Relaxed structures: R-3 MgPdF6(11-20) on R-3c TeO3(11-20)

1 cell of MgPdF6(11-20) on 1 of TeO3(11-20), with [1-10-1] along [1-10-1]; the film is strained by +0.5% and −3.5% in the plane and +1.9% along its normal. The learned potential PET-MAD placed the film on the substrate, for up to three pairs of terminations. DFT then relaxed up to 6 Å on each side of the interface, with the rest of the substrate held and the rest of the film rigid, and the same atoms of each slab alone.

The interface (48 F, 8 Mg, 48 O, 8 Pd and 16 Te atoms), relaxed in r2SCAN+rVV10:
128
Lattice="5.1811 0 0 0.579 7.096 0 0 0 53.76" pbc="T T F"
O 3.327 4.416 6.614
O 1.818 4.467 6.944
O 2.726 1.899 7.566
Te 3.163 7.064 8.27
Te 2.901 3.609 8.351
O 0.891 0.454 9.028
O 4.621 3.082 9.047
O 3.08 5.298 9.205
O 3.573 0.554 9.809
O 1.904 2.973 9.868
O 0.465 5.318 9.986
Te 0.29 3.552 10.73
Te 0.582 7.089 10.718
O 5.314 1.767 11.424
O 3.825 4.05 11.575
O 2.226 6.601 11.572
O 1.243 4.079 12.31
O 4.799 6.564 12.291
O 2.733 1.775 12.461
Te 2.591 0 13.189
Te 2.88 3.548 13.189
O 3.025 5.322 13.876
O 0.972 0.499 14.066
O 4.499 3.049 14.066
O 3.562 0.499 14.753
O 1.908 3.049 14.753
O 0.434 5.322 14.944
Te 0 0 15.63
Te 0.29 3.548 15.63
O 0.145 1.774 16.317
O 3.852 4.047 16.508
O 2.198 6.597 16.508
O 1.261 4.047 17.195
O 4.788 6.597 17.195
O 2.735 1.774 17.386
Te 2.591 0 18.072
Te 2.88 3.548 18.072
O 3.025 5.322 18.758
O 0.972 0.499 18.949
O 4.499 3.049 18.949
O 3.562 0.499 19.636
O 1.908 3.049 19.636
O 0.434 5.322 19.827
Te 0 0 20.514
Te 0.29 3.548 20.514
O 5.311 1.785 21.201
O 3.839 4.068 21.363
O 2.194 6.611 21.417
O 1.236 4.06 22.096
O 4.769 6.603 22.071
O 2.709 1.791 22.265
Te 2.88 3.559 22.925
Te 2.591 0.016 23.022
O 3.033 5.299 23.663
O 4.496 3.005 23.793
O 0.954 0.499 23.872
O 3.613 0.497 24.542
O 1.992 3.053 24.575
O 5.596 5.277 24.693
Te 0.315 3.528 25.291
Te 0.623 7.071 25.548
O 5.282 1.905 26.158
F 3.879 4.14 26.315
O 2.208 6.622 26.327
F 1.171 4.117 27.013
O 4.824 6.641 27.013
F 2.691 1.894 27.247
Mg 2.601 0.043 27.962
Pd 2.878 3.617 28.008
F 3.028 5.349 28.794
F 0.951 0.647 28.947
F 4.518 3.118 28.863
F 3.542 0.621 29.649
F 1.912 3.093 29.578
F 5.598 5.447 29.753
Pd 5.17 0.102 30.496
Mg 5.448 3.663 30.535
F 5.321 1.848 31.253
F 3.777 4.2 31.418
F 2.193 6.672 31.355
F 4.804 6.65 32.072
F 2.699 1.912 32.241
F 1.228 4.182 32.172
Mg 2.572 0.102 32.998
Pd 2.862 3.65 32.998
F 4.498 3.119 33.835
F 3.02 5.398 33.753
F 0.911 0.652 33.896
F 3.526 0.632 34.638
F 1.932 3.101 34.577
F 5.583 5.451 34.721
Pd 5.163 0.102 35.475
Mg 5.452 3.65 35.475
F 5.321 1.85 36.23
F 2.197 6.667 36.312
F 3.791 4.2 36.373
F 1.225 4.18 37.115
F 4.812 6.649 37.054
F 2.703 1.903 37.197
Mg 2.572 0.102 37.952
Pd 2.862 3.65 37.952
F 3.02 5.398 38.706
F 0.911 0.652 38.849
F 4.498 3.119 38.788
F 1.932 3.101 39.53
F 3.526 0.632 39.591
F 5.583 5.451 39.674
Pd 5.163 0.102 40.428
Mg 5.452 3.65 40.428
F 5.307 1.853 41.193
F 3.736 4.205 41.264
F 2.186 6.67 41.297
F 4.806 6.65 42.01
F 2.66 1.895 42.117
F 1.218 4.193 42.126
Pd 2.888 3.633 42.86
Mg 2.559 0.103 42.967
F 4.551 3.039 43.595
F 3.105 5.351 43.671
F 0.927 0.592 43.955
F 2.131 3.08 44.55
F 3.517 0.583 44.596
F 5.574 5.321 45.006
Mg 0.376 3.433 45.134
Pd 5.127 0.071 45.583
F 5.244 1.915 46.2
F 2.095 6.728 46.475
F 4.724 6.722 47.092

The strained slab of R-3 MgPdF6(11-20) alone (48 F, 8 Mg and 8 Pd atoms), relaxed in r2SCAN+rVV10:
64
Lattice="5.1811 0 0 0.579 7.096 0 0 0 34.56" pbc="T T F"
F 3.849 4.185 6.921
F 1.325 4.194 7.592
F 2.756 1.873 7.805
Pd 2.903 3.706 8.445
Mg 2.493 0.311 8.826
F 3.078 5.538 9.036
F 4.524 3.163 9.4
F 0.75 0.68 9.472
F 1.949 3.177 10.088
F 5.522 5.513 10.342
F 3.486 0.709 10.387
Mg 0.301 3.649 11.007
Pd 5.143 0.133 11.14
F 0.177 1.87 11.884
F 2.204 6.679 11.889
F 3.819 4.215 11.999
F 1.246 4.188 12.701
F 4.861 6.662 12.731
F 2.721 1.92 12.813
Mg 2.579 0.119 13.565
Pd 2.869 3.668 13.565
F 3.027 5.415 14.32
F 4.505 3.137 14.402
F 0.919 0.67 14.463
F 1.939 3.118 15.144
F 3.534 0.65 15.205
F 5.591 5.468 15.287
Pd 5.17 0.12 16.042
Mg 5.46 3.667 16.042
F 5.328 1.867 16.797
F 3.799 4.218 16.939
F 2.204 6.685 16.878
F 4.819 6.666 17.62
F 1.233 4.198 17.681
F 2.71 1.92 17.764
Mg 2.579 0.119 18.518
Pd 2.869 3.668 18.518
F 3.027 5.415 19.273
F 0.919 0.67 19.416
F 4.505 3.137 19.355
F 1.939 3.118 20.097
F 3.534 0.65 20.158
F 5.591 5.468 20.241
Pd 5.17 0.12 20.995
Mg 5.46 3.667 20.995
F 5.314 1.87 21.76
F 3.744 4.222 21.831
F 2.193 6.687 21.864
F 4.813 6.668 22.577
F 2.668 1.912 22.684
F 1.226 4.21 22.693
Pd 2.896 3.651 23.426
Mg 2.567 0.121 23.533
F 4.558 3.057 24.162
F 3.112 5.368 24.237
F 0.934 0.61 24.522
F 2.138 3.097 25.117
F 3.525 0.601 25.163
F 5.581 5.338 25.573
Mg 0.383 3.45 25.7
Pd 5.135 0.088 26.15
F 5.252 1.932 26.767
F 2.102 6.746 27.042
F 4.731 6.74 27.658

The interface (48 F, 8 Mg, 48 O, 8 Pd and 16 Te atoms), relaxed in r2SCAN+rVV10:
128
Lattice="5.1811 0 0 0.579 7.096 0 0 0 56" pbc="T T F"
O 2.019 4.257 7.396
O 4.05 6.38 7.409
O 2.733 1.771 8.132
Te 2.809 3.589 8.854
Te 3.241 7.051 8.855
O 0.915 0.445 9.559
O 4.555 3.103 9.558
O 3.019 5.32 9.742
O 3.601 0.578 10.396
O 1.87 2.97 10.397
O 5.611 5.321 10.516
Te 5.442 3.556 11.252
Te 0.605 7.085 11.251
O 5.324 1.774 11.954
O 3.806 4.053 12.105
O 2.241 6.593 12.106
O 1.24 4.075 12.829
O 4.812 6.572 12.832
O 2.736 1.774 12.996
Te 2.591 0 13.722
Te 2.88 3.548 13.722
O 3.025 5.322 14.408
O 0.972 0.499 14.599
O 4.499 3.049 14.599
O 3.562 0.499 15.286
O 1.908 3.049 15.286
O 0.434 5.322 15.477
Te 0 0 16.163
Te 0.29 3.548 16.163
O 0.145 1.774 16.85
O 3.852 4.047 17.041
O 2.198 6.597 17.041
O 1.261 4.047 17.727
O 4.788 6.597 17.727
O 2.735 1.774 17.918
Te 2.591 0 18.605
Te 2.88 3.548 18.605
O 3.025 5.322 19.291
O 0.972 0.499 19.482
O 4.499 3.049 19.482
O 3.562 0.499 20.169
O 1.908 3.049 20.169
O 0.434 5.322 20.36
Te 0 0 21.047
Te 0.29 3.548 21.047
O 5.316 1.779 21.737
O 3.85 4.069 21.933
O 2.212 6.614 21.912
O 4.779 6.596 22.617
O 1.224 4.023 22.652
O 2.737 1.798 22.823
Te 2.59 0.014 23.518
Te 2.877 3.567 23.492
O 2.907 5.332 24.161
O 0.946 0.549 24.292
O 4.447 2.982 24.426
O 3.564 0.482 25.119
O 2.019 3.157 25.207
O 5.291 5.275 25.16
Te 0.309 3.541 25.916
Te 0.654 7.022 25.912
O 0.214 1.753 26.581
O 2.075 6.28 26.672
O 5.308 4.189 27.59
F 4.545 6.91 27.703
F 4.512 2.093 28.932
F 1.65 7.083 28.905
Mg 5.011 3.815 29.528
Pd 4.554 0.31 29.551
F 5.027 5.599 30.167
F 2.855 0.762 30.388
F 1.464 3.255 30.371
F 0.145 0.807 31.222
F 3.951 3.359 31.159
F 2.44 5.546 31.248
Mg 1.929 0.27 31.996
Pd 2.302 3.808 32.007
F 2.139 2.064 32.761
F 0.646 4.288 32.833
F 4.176 6.778 32.943
F 3.18 4.351 33.604
F 4.722 1.98 33.743
F 1.58 6.808 33.653
Pd 4.555 0.237 34.498
Mg 4.845 3.785 34.498
F 2.919 0.768 35.335
F 4.976 5.586 35.253
F 1.324 3.235 35.395
F 0.304 0.787 36.077
F 3.89 3.255 36.138
F 2.413 5.533 36.22
Mg 1.965 0.237 36.974
Pd 2.254 3.785 36.974
F 2.096 2.038 37.729
F 0.618 4.316 37.811
F 4.205 6.783 37.872
F 3.184 4.335 38.553
F 1.589 6.803 38.614
F 4.714 1.985 38.697
Pd 4.555 0.237 39.451
Mg 4.845 3.785 39.451
F 4.976 5.586 40.206
F 2.919 0.768 40.288
F 1.324 3.235 40.349
F 0.304 0.787 41.03
F 3.89 3.255 41.091
F 2.413 5.533 41.173
Mg 1.965 0.237 41.928
Pd 2.254 3.785 41.928
F 2.11 2.035 42.693
F 0.629 4.314 42.796
F 4.259 6.779 42.763
F 3.19 4.333 43.51
F 4.756 1.993 43.617
F 1.596 6.791 43.625
Pd 4.528 0.254 44.359
Mg 4.857 3.784 44.466
F 2.866 0.848 45.094
F 4.891 5.633 45.17
F 1.309 3.295 45.455
F 0.105 0.808 46.049
F 3.9 3.304 46.095
F 2.422 5.663 46.505
Mg 1.86 0.455 46.633
Pd 2.29 3.817 47.082
F 2.172 1.973 47.7
F 0.72 4.255 47.975
F 3.272 4.261 48.591
